Relaxed structures from a DFT study of these cases:
- cleavage on the (211) plane of Al (Fm-3m)
- the (211) surface of Al (Fm-3m); cut between atomic planes 0.81 Å apart

They can include metastable forms, forms that only their symmetry keeps from distorting, and reference structures, such as a clean host or a free molecule. Many lattices were held, and may come from another functional. Learned potentials proposed many of the starting structures, and made any amorphous part.

A slab (19 Al atoms), relaxed in r2SCAN with the first 5 atoms held:
19
Lattice="2.82 0 0 0 6.9077 0 0 0 27.2" pbc="T T F"
Al 2.82 2.304 11.949
Al 1.41 0.002 12.763
Al 2.82 4.607 13.577
Al 1.41 2.304 14.391
Al 2.82 0.002 15.205
Al 1.411 4.57 6.341
Al 2.818 2.315 7.107
Al 1.407 0.019 7.789
Al 0.001 4.613 8.749
Al 1.409 2.3 9.541
Al 0.001 0.002 10.297
Al 1.41 4.611 11.148
Al 1.409 4.603 16.006
Al 2.818 2.304 16.856
Al 1.41 0.006 17.613
Al 2.819 4.601 18.404
Al 1.413 2.287 19.365
Al 0.002 6.899 20.046
Al 1.408 4.644 20.813
